Relaxed crystal structures

ZnAl7 (Fm-3m), relaxed in PBEsol:
{"group": "Fm-3m", "cell": {"a": 7.99}, "sites": [["Zn", "4a", 0, 0, 0], ["Al", "4b", 0.5, 0.5, 0.5], ["Al", "24d", 0, 0.25, 0.25]]}

ZnGaAl6 (Fm-3m), relaxed in r2SCAN:
{"group": "Fm-3m", "cell": {"a": 7.973}, "sites": [["Zn", "4a", 0, 0, 0], ["Ga", "4b", 0.5, 0.5, 0.5], ["Al", "24d", 0, 0.25, 0.25]]}

ZrNbZn6 (Fm-3m), relaxed in r2SCAN:
{"group": "Fm-3m", "cell": {"a": 7.929}, "sites": [["Zr", "4a", 0, 0, 0], ["Nb", "4b", 0.5, 0.5, 0.5], ["Zn", "24d", 0, 0.25, 0.25]]}

HfZrZn6 (Fm-3m), relaxed in r2SCAN:
{"group": "Fm-3m", "cell": {"a": 8.032}, "sites": [["Zr", "4a", 0, 0, 0], ["Hf", "4b", 0.5, 0.5, 0.5], ["Zn", "24d", 0, 0.25, 0.25]]}

Sr2ZnTl (Fm-3m), relaxed in r2SCAN:
{"group": "Fm-3m", "cell": {"a": 7.964}, "sites": [["Sr", "8c", 0.25, 0.25, 0.25], ["Zn", "4a", 0, 0, 0], ["Tl", "4b", 0.5, 0.5, 0.5]]}

Ti6ZnGa (Fm-3m), relaxed in r2SCAN:
{"group": "Fm-3m", "cell": {"a": 8.025}, "sites": [["Zn", "4a", 0, 0, 0], ["Ga", "4b", 0.5, 0.5, 0.5], ["Ti", "24d", 0, 0.25, 0.25]]}

Ti6ZnGe (Fm-3m), relaxed in r2SCAN:
{"group": "Fm-3m", "cell": {"a": 7.995}, "sites": [["Zn", "4a", 0, 0, 0], ["Ge", "4b", 0.5, 0.5, 0.5], ["Ti", "24d", 0, 0.25, 0.25]]}

Ti6ZnGe (Pm-3), relaxed in r2SCAN:
{"group": "Pm-3", "cell": {"a": 5.036}, "sites": [["Zn", "1a", 0, 0, 0], ["Ge", "1b", 0.5, 0.5, 0.5], ["Ti", "6f", 0.2481, 0, 0.5]]}

Ti6ZnGe (P-6m2), relaxed in r2SCAN:
{"group": "P-6m2", "cell": {"a": 5.66, "c": 4.607}, "sites": [["Zn", "1a", 0, 0, 0], ["Ge", "1d", "1/3", "2/3", 0.5], ["Ti", "3j", 0.4949, 0.5051, 0], ["Ti", "3k", 0.8361, 0.1639, 0.5]]}
